Relaxed structures from a DFT study of a free-standing (010) film of 6 cation layers cut from antipolar orthorhombic (Pbca) Hf0.5Zr0.5O2; indexed on a 10.0 × 5.2 × 5.1 Å cell, Hf and Zr in alternate planes, at -3% biaxial strain, bare

They can include metastable forms, forms that only their symmetry keeps from distorting, and reference structures, such as a clean host or a free molecule. Many lattices were held, and may come from another functional. Learned potentials proposed many of the starting structures, and made any amorphous part.

A bulk crystal (Hf0.5Zr0.5O2), relaxed in r2SCAN+rVV10 with the lattice of the film's plane held:
{"group": "Pca2_1", "cell": {"a": 9.722, "b": 4.911, "c": 5.354}, "sites": [["Hf", "4a", 0.1139, 0.4929, 0.9623], ["O", "4a", 0.027, 0.2546, 0.2619], ["O", "4a", 0.0271, 0.7514, 0.2353], ["O", "4a", 0.2022, 0.0988, 0.8864], ["O", "4a", 0.205, 0.5963, 0.6193], ["Zr", "4a", 0.1145, 0.9942, 0.5348]]}

A film (12 Hf, 48 O and 12 Zr atoms), relaxed in r2SCAN+rVV10:
72
Lattice="4.9115 0 0 0 9.722 0 0 0 29.7" pbc="T T F"
O 4.882 0.02 7.021
O 4.864 4.786 7.026
O 2.191 2.397 7.279
O 2.017 7.411 7.289
Zr 3.595 8.546 7.917
Zr 3.602 3.641 8.007
Hf 1.098 1.093 8.281
Hf 1.002 5.995 8.252
O 4.219 6.938 8.799
O 4.427 2.112 8.928
O 2.343 4.706 9.204
O 2.466 9.55 9.252
O 4.786 4.647 9.663
O 0.027 9.444 9.676
O 1.862 2.08 10.16
O 1.515 6.84 10.159
Zr 3.519 6.016 10.62
Zr 3.688 1.084 10.673
Hf 1.111 3.734 10.998
Hf 1.309 8.612 11.052
O 3.469 7.866 11.41
O 4.231 2.828 11.536
O 2.364 5.062 12.047
O 2.466 0.25 12.229
O 0.037 0.291 12.188
O 4.82 5.193 12.263
O 1.698 2.878 12.89
O 0.854 7.739 12.864
Zr 3.637 3.754 13.324
Zr 3.749 8.615 13.346
Hf 1.206 1.127 13.719
Hf 1.229 5.953 13.706
O 3.21 6.808 14.089
O 4.182 1.992 14.163
O 0 4.596 14.808
O 2.448 9.471 14.788
O 2.436 4.608 14.923
O 0.009 9.463 14.938
O 0.737 6.869 15.532
O 1.715 2 15.579
Zr 3.677 1.124 16.007
Zr 3.683 5.979 15.992
Hf 1.184 3.758 16.396
Hf 1.267 8.62 16.391
O 4.179 2.897 16.826
O 3.188 7.759 16.798
O 0.061 0.295 17.467
O 2.389 5.158 17.459
O 2.494 0.255 17.627
O 4.864 5.127 17.622
O 1.747 2.862 18.231
O 0.704 7.715 18.213
Zr 3.643 3.76 18.69
Zr 3.721 8.618 18.686
Hf 1.28 1.106 19.086
Hf 1.171 5.966 19.083
O 4.342 2.056 19.572
O 3.022 6.915 19.564
O 2.378 4.613 20.142
O 0.073 9.469 20.137
O 4.832 4.661 20.204
O 2.532 9.522 20.203
O 0.557 6.818 21.049
O 1.894 1.954 21.056
Zr 3.934 1.175 21.448
Zr 3.429 6.035 21.446
Hf 1.185 3.718 21.609
Hf 1.268 8.579 21.607
O 4.408 2.895 22.281
O 2.956 7.755 22.277
O 0.166 0.062 22.678
O 2.286 4.925 22.679

A film (12 Hf, 48 O and 12 Zr atoms), relaxed in r2SCAN+rVV10:
72
Lattice="4.9115 0 0 0 9.722 0 0 0 29.6" pbc="T T F"
O 2.572 0.085 6.979
O 4.813 4.945 6.979
O 1.976 2.886 7.383
O 0.497 7.747 7.384
Zr 3.679 3.724 7.994
Zr 3.705 8.585 7.994
Hf 1.465 1.19 8.254
Hf 1.009 6.051 8.255
O 4.392 1.935 8.549
O 2.994 6.796 8.548
O 4.863 4.621 9.517
O 2.382 4.661 9.468
O 0.092 9.522 9.468
O 2.522 9.482 9.517
O 1.885 2.075 10.088
O 0.59 6.935 10.089
Zr 3.756 1.105 10.575
Zr 3.631 5.966 10.575
Hf 1.198 3.772 10.971
Hf 1.278 8.633 10.971
O 4.23 2.878 11.402
O 3.158 7.739 11.402
O 0.068 0.263 12.05
O 2.41 5.123 12.05
O 2.515 0.287 12.208
O 4.875 5.148 12.208
O 1.728 2.87 12.815
O 0.749 7.73 12.815
Zr 3.664 3.745 13.265
Zr 3.726 8.606 13.265
Hf 1.233 1.112 13.66
Hf 1.245 5.973 13.66
O 4.207 1.975 14.073
O 3.183 6.836 14.073
O 0.019 4.6 14.745
O 2.458 9.461 14.745
O 2.46 4.599 14.867
O 0.017 9.461 14.867
O 1.738 2.001 15.497
O 0.74 6.862 15.498
Zr 3.694 1.115 15.942
Zr 3.695 5.976 15.942
Hf 1.203 3.755 16.334
Hf 1.276 8.616 16.333
O 4.197 2.89 16.755
O 3.193 7.751 16.755
O 0.075 0.29 17.405
O 2.405 5.151 17.405
O 2.51 0.255 17.566
O 4.881 5.116 17.566
O 1.764 2.851 18.163
O 0.715 7.712 18.163
Zr 3.658 3.751 18.629
Zr 3.733 8.611 18.628
Hf 1.295 1.099 19.027
Hf 1.184 5.96 19.028
O 4.357 2.05 19.512
O 3.033 6.91 19.511
O 2.391 4.603 20.081
O 4.843 4.654 20.147
O 0.086 9.465 20.081
O 2.545 9.514 20.145
O 1.908 1.947 20.995
O 0.569 6.809 20.995
Zr 3.947 1.167 21.39
Zr 3.441 6.028 21.39
Hf 1.197 3.71 21.549
Hf 1.28 8.572 21.549
O 4.421 2.886 22.222
O 2.967 7.748 22.221
O 0.178 0.055 22.621
O 2.299 4.916 22.621

A film (12 Hf, 48 O and 12 Zr atoms), relaxed in r2SCAN+rVV10:
72
Lattice="4.9115 0 0 0 9.722 0 0 0 29.7" pbc="T T F"
O 4.851 4.769 7.011
O 4.867 9.721 7.006
O 2.174 2.38 7.265
O 2.004 7.393 7.279
Zr 3.583 8.527 7.907
Zr 3.588 3.624 7.992
Hf 0.988 5.976 8.239
Hf 1.084 1.073 8.267
O 4.205 6.918 8.788
O 4.41 2.09 8.908
O 2.329 4.687 9.192
O 2.45 9.528 9.241
O 4.77 4.628 9.645
O 0.013 9.423 9.663
O 1.843 2.058 10.142
O 1.5 6.821 10.151
Zr 3.509 5.997 10.608
Zr 3.672 1.065 10.657
Hf 1.097 3.716 10.979
Hf 1.294 8.594 11.042
O 3.46 7.845 11.403
O 4.21 2.811 11.512
O 2.351 5.045 12.032
O 2.45 0.233 12.213
O 0.02 0.267 12.172
O 4.807 5.171 12.248
O 1.672 2.862 12.863
O 0.85 7.725 12.868
Zr 3.618 3.728 13.308
Zr 3.738 8.599 13.334
Hf 1.182 1.116 13.703
Hf 1.221 5.927 13.687
O 4.146 1.964 14.135
O 3.224 6.784 14.071
O 4.884 4.586 14.798
O 2.422 9.441 14.765
O 2.417 4.582 14.896
O 4.905 9.462 14.951
O 1.691 2.007 15.528
O 0.811 6.808 15.559
Zr 3.636 1.099 16.008
Zr 3.665 5.96 15.977
Hf 1.156 3.75 16.375
Hf 1.283 8.593 16.355
O 3.388 7.801 16.712
O 4.165 2.848 16.823
O 2.356 5.176 17.435
O 2.381 0.343 17.501
O 4.854 0.102 17.579
O 4.825 5.067 17.646
O 1.711 2.834 18.172
O 1.424 7.763 18.268
Zr 3.545 3.737 18.706
Zr 3.521 8.573 18.681
Hf 1.112 1.108 19.025
Hf 1.076 5.993 19.068
O 4.251 2.071 19.546
O 4.101 6.87 19.532
O 2.306 4.654 20.056
O 2.332 9.5 20.051
O 4.783 4.705 20.502
O 4.802 9.553 20.46
O 1.887 2.123 20.776
O 1.808 6.969 20.852
Zr 3.48 1.121 21.48
Zr 3.449 5.992 21.503
Hf 1.107 3.662 21.677
Hf 1.088 8.554 21.702
O 4.567 2.488 22.423
O 4.497 7.418 22.42
O 2.323 0.004 22.687
O 2.335 4.811 22.694

A film (12 Hf, 48 O and 12 Zr atoms), relaxed in r2SCAN+rVV10:
72
Lattice="4.9115 0 0 0 9.722 0 0 0 29.7" pbc="T T F"
O 2.481 4.87 7.005
O 2.492 9.629 7.011
O 0.432 2.539 7.277
O 0.258 7.245 7.269
Zr 3.762 3.671 7.906
Zr 3.757 8.489 7.994
Hf 1.443 1.118 8.236
Hf 1.353 5.94 8.267
O 3.14 2.058 8.782
O 2.935 6.958 8.918
O 4.895 4.676 9.237
O 0.104 9.551 9.192
O 2.572 9.492 9.649
O 2.423 4.566 9.657
O 0.932 1.964 10.143
O 0.593 6.921 10.156
Zr 3.839 1.14 10.606
Zr 3.674 5.928 10.66
Hf 1.137 3.738 11.032
Hf 1.343 8.58 10.988
O 3.888 2.993 11.388
O 3.137 7.674 11.527
O 0.083 0.18 12.031
O 2.541 0.317 12.246
O 2.411 5.137 12.169
O 4.894 5.095 12.218
O 1.588 2.864 12.839
O 0.767 7.73 12.898
Zr 3.609 3.73 13.331
Zr 3.73 8.601 13.31
Hf 1.214 1.083 13.689
Hf 1.253 5.965 13.704
O 4.138 1.922 14.061
O 3.212 6.826 14.141
O 4.904 4.602 14.78
O 2.441 9.429 14.781
O 2.441 4.578 14.913
O 0.015 9.469 14.938
O 1.71 2.014 15.484
O 0.829 6.799 15.609
Zr 3.656 1.095 15.994
Zr 3.687 5.969 15.993
Hf 1.173 3.754 16.37
Hf 1.298 8.595 16.362
O 3.411 7.805 16.736
O 4.18 2.853 16.793
O 2.373 5.179 17.444
O 2.407 0.352 17.495
O 4.878 0.114 17.571
O 4.847 5.055 17.658
O 1.734 2.83 18.154
O 1.441 7.777 18.284
Zr 3.562 3.736 18.703
Zr 3.55 8.579 18.686
Hf 1.139 1.108 19.022
Hf 1.099 5.998 19.072
O 4.278 2.073 19.537
O 4.122 6.874 19.537
O 2.332 4.657 20.055
O 2.359 9.506 20.054
O 4.81 4.71 20.509
O 4.829 9.559 20.459
O 1.917 2.131 20.767
O 1.831 6.97 20.859
Zr 3.506 1.125 21.478
Zr 3.477 5.998 21.506
Hf 1.136 3.666 21.677
Hf 1.114 8.56 21.704
O 4.598 2.488 22.42
O 4.519 7.429 22.422
O 2.347 0.013 22.687
O 2.365 4.812 22.695
